Relaxed point defects in MgHgSn2As4 (I-4)

Each is one defect in a periodic cell, named by the atoms that it adds and removes. Nearby atoms may have rearranged, and its site needn't be the most stable one. Unless it was free, the lattice is the bulk crystal's, which may come from another functional.

Mg in place of one As atom (As23Hg6Mg7Sn12, charge +1), relaxed in r2SCAN+rVV10:
48
Lattice="3.0477 -9.1431 -5.9605 3.0477 9.1431 -5.9605 9.1431 -3.0477 5.9605" pbc="T T T"
Hg 6.251 -3.009 -8.83
As 10.701 -1.424 -7.66
As 7.81 -4.666 -7.516
As 4.563 -1.463 -7.497
As 4.572 4.595 -7.535
As 7.56 1.688 -7.432
Mg 9.166 -2.956 -6.112
Sn 6.174 -6.028 -6.026
Mg 3.072 -2.975 -5.971
Sn 6.003 0.104 -6.012
As 10.748 -4.406 -4.653
As 7.723 -7.624 -4.58
As 7.55 -1.497 -4.612
As 13.7 -1.478 -4.621
As 10.684 1.616 -4.586
As 4.547 1.667 -4.573
As 4.681 -4.456 -4.538
As 7.547 4.551 -4.465
As 4.623 7.716 -4.508
Hg 9.373 -0.25 -3.283
Hg 3.06 -6.013 -3.188
Hg 9.292 -5.965 -3.141
Sn 12.231 -2.982 -3.066
Sn 6.015 -8.934 -2.962
Hg 3.138 0.119 -2.976
Sn 6.162 -2.978 -2.942
Sn 6.27 2.714 -2.874
As 10.742 -7.53 -1.543
As 7.684 -4.554 -1.531
As 10.769 -1.459 -1.466
As 4.765 -1.371 -1.356
As 1.524 1.558 -1.448
As 10.629 4.397 -1.381
Mg 6.711 0.683 -0.51
Sn 9.162 -9.057 -0.142
Sn 3.01 -3.046 -0.059
Sn 9.212 -3.028 -0.061
Mg 6.095 -5.96 -0.02
Mg 12.167 0.174 0.025
Sn 8.892 2.774 -0.03
As 7.76 -1.269 1.277
Mg 5.104 -1.214 1.377
As 10.701 -4.521 1.501
As 10.736 1.683 1.523
Sn 9.144 -6.053 2.941
Hg 6.384 -3.243 2.87
Sn 9.28 0.107 2.976
Mg 9.113 -3.063 5.904

Mg in place of one As atom (As23Hg6Mg7Sn12, charge +3), relaxed in r2SCAN+rVV10:
48
Lattice="3.0477 -9.1431 -5.9605 3.0477 9.1431 -5.9605 9.1431 -3.0477 5.9605" pbc="T T T"
Hg 6.096 -2.947 -8.936
As 10.732 -1.452 -7.656
As 4.587 4.546 -7.537
As 7.669 -4.508 -7.444
As 4.555 -1.441 -7.429
As 7.6 1.703 -7.437
Mg 9.179 -2.883 -6.071
Sn 6.149 -6.08 -6.004
Sn 6.104 0.114 -6.001
Mg 3.093 -3.015 -5.946
Mg 3.073 3.182 -5.899
As 10.655 -4.476 -4.653
As 7.713 -7.684 -4.589
As 13.676 -1.492 -4.621
As 10.682 1.629 -4.584
As 4.678 -4.503 -4.528
As 7.582 -1.478 -4.53
As 7.642 4.756 -4.52
As 4.595 7.728 -4.504
As 4.689 1.673 -4.443
Hg 3.064 -6.069 -3.193
Hg 9.441 -0.224 -3.246
Hg 9.257 -6.072 -3.118
Sn 12.234 -3.05 -3.108
Sn 6.163 -3.023 -2.954
Hg 3.123 0.125 -3.013
Sn 6.03 -8.967 -2.934
Sn 6.219 3.187 -2.938
As 10.739 -7.536 -1.512
As 7.706 -4.574 -1.546
As 10.829 -1.505 -1.456
As 1.527 1.555 -1.493
As 4.735 -1.407 -1.411
As 10.696 4.366 -1.375
Mg 6.569 0.483 -0.422
Sn 8.831 2.849 -0.2
Sn 9.148 -9.063 -0.132
Sn 9.238 -3.056 -0.084
Sn 2.938 -2.985 -0.123
Mg 6.105 -5.927 -0.012
As 7.768 -1.313 1.279
Mg 5.041 -1.377 1.435
As 10.616 1.648 1.416
As 10.727 -4.531 1.494
Sn 9.189 -6.089 2.922
Hg 6.619 -3.188 2.901
Sn 9.235 0.107 2.978
Mg 9.121 -3.015 5.907

Mg in place of one As atom (As23Hg6Mg7Sn12, charge -1), relaxed in r2SCAN+rVV10:
48
Lattice="3.0477 -9.1431 -5.9605 3.0477 9.1431 -5.9605 9.1431 -3.0477 5.9605" pbc="T T T"
Hg 5.992 -2.856 -9.025
Hg 6.106 3.028 -8.931
As 7.637 -4.547 -7.471
As 10.756 -1.558 -7.494
As 4.474 -1.438 -7.423
As 7.695 1.505 -7.43
As 4.57 4.574 -7.429
Sn 6.024 -6.098 -6.035
Sn 6.12 -0.04 -5.963
Mg 9.219 -5.912 -5.9
Mg 9.168 -2.865 -5.878
Mg 9.231 2.964 -5.881
Sn 6.177 5.957 -5.887
As 7.691 -7.686 -4.658
As 10.956 -4.478 -4.617
As 4.533 1.48 -4.573
As 4.591 -4.555 -4.496
As 13.76 -1.561 -4.526
As 4.682 7.631 -4.534
As 10.672 1.397 -4.386
As 7.568 4.301 -4.373
As 7.671 -1.379 -4.331
Sn 6.176 -9.16 -2.976
Hg 9.292 -5.954 -3.022
Sn 6.159 -3.075 -3.001
Hg 3.116 -0.125 -3
Sn 12.173 3.025 -2.997
Sn 12.136 -2.864 -2.931
Sn 6.12 2.603 -2.816
Hg 8.682 0.611 -2.553
As 10.73 -7.652 -1.538
As 7.632 -4.612 -1.457
As 10.514 -1.375 -1.549
As 1.489 1.423 -1.511
As 4.674 -1.609 -1.421
As 10.595 4.381 -1.431
Mg 6.358 0.146 -0.388
Sn 8.997 2.517 -0.268
Sn 9.176 -9.133 -0.015
Mg 12.19 -6.123 -0.025
Sn 9.184 -3.023 -0.033
Mg 12.161 -0.025 -0.03
Mg 12.146 5.97 -0.03
As 10.643 -4.63 1.44
As 7.587 -1.455 1.353
As 10.705 1.486 1.477
Hg 6.174 -3.19 2.863
Sn 9.181 -0.053 2.931

Mg in place of one As atom (As23Hg6Mg7Sn12, charge -3), relaxed in r2SCAN+rVV10:
48
Lattice="3.0477 -9.1431 -5.9605 3.0477 9.1431 -5.9605 9.1431 -3.0477 5.9605" pbc="T T T"
Hg 6.281 -2.833 -9.166
As 10.664 -1.341 -7.671
As 7.699 -4.454 -7.597
As 4.601 -1.521 -7.491
As 4.453 4.518 -7.49
As 7.442 1.596 -7.194
Sn 6.287 -6.044 -6.122
Mg 9.16 -2.918 -6.09
Mg 3.139 -3.112 -6.014
Sn 5.949 -0.003 -5.831
Mg 9.089 3.108 -5.849
As 8.124 -7.64 -5.057
As 10.85 -4.379 -4.713
As 13.726 -1.528 -4.562
As 4.919 7.875 -4.578
As 4.699 -4.638 -4.519
As 7.666 -1.462 -4.497
As 10.613 1.471 -4.445
As 4.614 1.684 -4.391
As 7.591 4.662 -4.409
Hg 9.271 -5.921 -3.3
Sn 6.172 -8.504 -2.966
Hg 3.055 -6.114 -2.997
Sn 6.202 -3.057 -3.029
Sn 12.216 -3.008 -2.984
Hg 3.088 0.088 -2.963
Sn 6.348 2.894 -2.665
Hg 8.802 0.375 -2.626
As 10.675 -7.548 -1.577
As 7.639 -4.68 -1.528
As 4.735 -1.494 -1.453
As 10.673 -1.495 -1.545
As 1.488 1.604 -1.474
As 10.718 4.438 -1.388
Mg 6.812 0.421 -0.79
Sn 8.814 2.764 -0.3
Sn 9.146 -9.1 -0.082
Sn 3.032 -3.137 -0.13
Sn 9.237 -3.106 -0.102
Mg 0.055 -0.025 -0.005
Mg 12.105 -0.036 0.086
As 7.726 -1.352 1.248
Mg 4.935 -1.207 1.375
As 10.667 1.7 1.39
As 10.747 -4.621 1.459
Sn 9.123 -6.095 2.912
Sn 9.236 0.131 2.908
Hg 6.422 -3.093 2.978

Mg in place of one As atom (As23Hg6Mg7Sn12, charge +2, atomic moments summing to 0.6 μB), relaxed in r2SCAN+rVV10:
48
Lattice="3.0477 -9.1431 -5.9605 3.0477 9.1431 -5.9605 9.1431 -3.0477 5.9605" pbc="T T T"
Hg 6.225 -2.976 -8.863
As 10.709 -1.429 -7.663
As 7.749 -4.622 -7.491
As 4.558 -1.469 -7.48
As 4.574 4.588 -7.525
As 7.562 1.692 -7.437
Mg 9.176 -2.94 -6.116
Sn 6.148 -6.042 -6.008
Mg 3.072 -2.983 -5.959
Sn 6.044 0.089 -6.015
Mg 3.056 3.186 -5.926
As 10.707 -4.438 -4.651
As 7.717 -7.625 -4.579
As 7.567 -1.513 -4.594
As 13.699 -1.485 -4.618
As 10.693 1.612 -4.584
As 4.669 -4.464 -4.528
As 4.603 1.64 -4.516
As 7.573 4.572 -4.484
As 4.627 7.721 -4.51
Hg 9.402 -0.254 -3.293
Hg 3.048 -6.017 -3.185
Hg 9.276 -5.991 -3.112
Sn 12.238 -3.01 -3.085
Hg 3.122 0.112 -2.971
Sn 6.02 -8.936 -2.95
Sn 6.161 -2.994 -2.944
Sn 6.257 2.854 -2.863
As 10.738 -7.529 -1.528
As 7.685 -4.557 -1.527
As 10.786 -1.48 -1.468
As 1.52 1.558 -1.46
As 4.752 -1.384 -1.375
As 10.659 4.425 -1.414
Mg 6.67 0.656 -0.485
Sn 9.164 -9.067 -0.139
Sn 3.001 -3.035 -0.068
Sn 9.212 -3.03 -0.066
Sn 8.938 2.841 -0.083
Mg 6.105 -5.974 -0.023
As 7.752 -1.273 1.273
Mg 5.085 -1.217 1.374
As 10.705 -4.515 1.496
As 10.708 1.65 1.495
Sn 9.164 -6.062 2.928
Hg 6.392 -3.222 2.854
Sn 9.25 0.101 2.983
Mg 9.122 -3.047 5.911

Mg in place of one As atom (As23Hg6Mg7Sn12, charge -2, atomic moments summing to 0.5 μB), relaxed in r2SCAN+rVV10:
48
Lattice="3.0477 -9.1431 -5.9605 3.0477 9.1431 -5.9605 9.1431 -3.0477 5.9605" pbc="T T T"
Hg 6.03 -2.864 -9.062
Hg 6.096 3.027 -8.895
As 7.637 -4.536 -7.459
As 10.726 -1.571 -7.465
As 4.499 -1.481 -7.415
As 7.666 1.493 -7.399
As 4.551 4.583 -7.414
Sn 6.05 -6.113 -6.049
Mg 9.245 -5.942 -5.936
Mg 9.162 -2.9 -5.852
Sn 6.087 -0.029 -5.94
Sn 12.171 -0.001 -5.935
Mg 9.187 2.992 -5.871
As 7.733 -7.74 -4.737
As 10.976 -4.501 -4.616
As 4.589 -4.593 -4.497
As 13.729 -1.558 -4.49
As 4.569 1.55 -4.542
As 4.693 7.678 -4.533
As 10.613 1.408 -4.351
As 7.568 4.425 -4.42
As 7.648 -1.403 -4.344
Hg 9.287 -5.979 -3.055
Sn 6.2 -9.112 -2.963
Sn 6.137 -3.085 -3.005
Hg 3.122 -0.072 -3.029
Sn 12.173 3.023 -2.998
Sn 12.138 -2.915 -2.897
Sn 6.234 2.69 -2.837
Hg 8.632 0.492 -2.494
As 10.689 -7.676 -1.521
As 7.621 -4.635 -1.474
As 4.684 -1.554 -1.463
As 10.546 -1.423 -1.515
As 1.477 1.431 -1.516
As 10.625 4.39 -1.422
Mg 6.476 0.143 -0.466
Sn 8.978 2.508 -0.338
Mg 12.187 -6.157 -0.033
Sn 3.131 -3.11 0.02
Sn 9.176 -3.052 -0.027
Mg 12.148 -0.025 -0.002
Mg 12.137 5.999 -0.009
As 10.657 -4.645 1.437
As 7.582 -1.476 1.356
As 10.667 1.504 1.469
Hg 6.194 -3.167 2.912
Sn 9.163 -0.052 2.926

Hg in place of one Sn atom (As24Hg7Mg6Sn11, charge -2), relaxed in r2SCAN+rVV10:
48
Lattice="3.0477 -9.1431 -5.9605 3.0477 9.1431 -5.9605 9.1431 -3.0477 5.9605" pbc="T T T"
Hg 6.206 -3.111 -8.852
Sn 9.135 0.001 -8.934
Hg 6.053 3.045 -8.869
As 4.557 -1.554 -7.464
As 7.69 -4.61 -7.355
As 10.65 -1.535 -7.442
As 7.636 1.494 -7.401
As 4.526 4.62 -7.386
Sn 6.021 0.001 -5.951
Sn 12.18 -0.002 -5.968
Sn 6.087 -6.031 -5.95
Mg 9.108 -3.033 -5.939
As 7.586 -7.657 -4.522
As 10.716 -4.558 -4.55
As 13.706 -1.552 -4.497
As 7.585 -1.521 -4.495
As 10.656 1.531 -4.495
As 4.606 1.605 -4.545
As 7.583 4.514 -4.541
As 4.585 7.629 -4.492
As 4.53 -4.549 -4.448
Hg 9.155 -6.092 -3.058
Hg 3.075 0.082 -3.115
Hg 9.093 6.026 -3.066
Sn 12.197 -3.082 -2.988
Sn 6.07 -3.015 -2.976
Sn 12.168 3.045 -2.976
Hg 9.077 0.03 -2.921
Hg 6.115 3.029 -2.947
As 10.687 -7.631 -1.487
As 7.608 -4.563 -1.515
As 10.684 -1.556 -1.515
As 4.575 -1.461 -1.5
As 1.529 1.527 -1.454
As 10.672 4.56 -1.465
As 7.599 1.528 -1.416
Mg 6.101 -6.056 -0.01
Mg 12.184 -6.094 -0.002
Sn 9.142 -3.051 -0.017
Sn 3.112 -3.025 0.007
Mg 0.009 -0.011 -0.004
Mg 6.148 -0.015 0.017
Mg 12.173 -0.047 -0.017
Sn 9.177 2.967 -0.002
As 10.636 -4.608 1.461
As 7.66 -1.523 1.5
As 10.728 1.496 1.503
Sn 9.186 -0.004 2.989

Hg in place of one Sn atom (As24Hg7Mg6Sn11, charge -1, atomic moments summing to 0.6 μB), relaxed in r2SCAN+rVV10:
48
Lattice="3.0477 -9.1431 -5.9605 3.0477 9.1431 -5.9605 9.1431 -3.0477 5.9605" pbc="T T T"
Hg 6.213 -3.125 -8.864
Sn 9.129 -0.006 -8.927
Hg 6.056 3.05 -8.869
As 4.558 -1.563 -7.466
As 10.654 -1.536 -7.443
As 7.636 1.502 -7.403
As 4.524 4.619 -7.394
As 7.705 -4.614 -7.319
Sn 6.034 0 -5.974
Sn 6.081 -6.056 -5.933
Mg 9.139 -3.016 -5.918
As 7.583 -7.66 -4.5
As 4.53 -4.551 -4.453
As 10.71 -4.563 -4.528
As 7.577 -1.514 -4.488
As 13.719 -1.542 -4.502
As 10.659 1.534 -4.501
As 4.6 1.575 -4.536
As 7.593 4.53 -4.535
As 4.586 7.615 -4.486
Hg 3.062 0.074 -3.098
Hg 9.102 6.041 -3.065
Hg 9.153 -6.1 -3.041
Sn 12.208 -3.07 -3.007
Sn 6.068 -3.024 -2.979
Hg 6.108 3.044 -2.994
Sn 12.174 3.05 -2.99
Hg 9.071 0.058 -2.942
As 10.685 -7.634 -1.486
As 7.607 -4.563 -1.515
As 4.569 -1.471 -1.503
As 10.681 -1.541 -1.518
As 1.528 1.524 -1.454
As 10.678 4.564 -1.474
As 7.571 1.538 -1.386
Sn 9.135 -9.151 -0.014
Mg 6.101 -6.056 -0.012
Mg 12.18 -6.104 -0.005
Sn 9.143 -3.052 -0.029
Sn 3.104 -3.03 -0.007
Mg 0.012 -0.017 -0.003
Mg 6.111 -0.031 0.035
Mg 12.182 -0.041 -0.018
Sn 9.183 2.995 0.004
As 10.644 -4.601 1.454
As 7.666 -1.525 1.49
As 10.723 1.491 1.501
Sn 9.179 -0.007 2.988
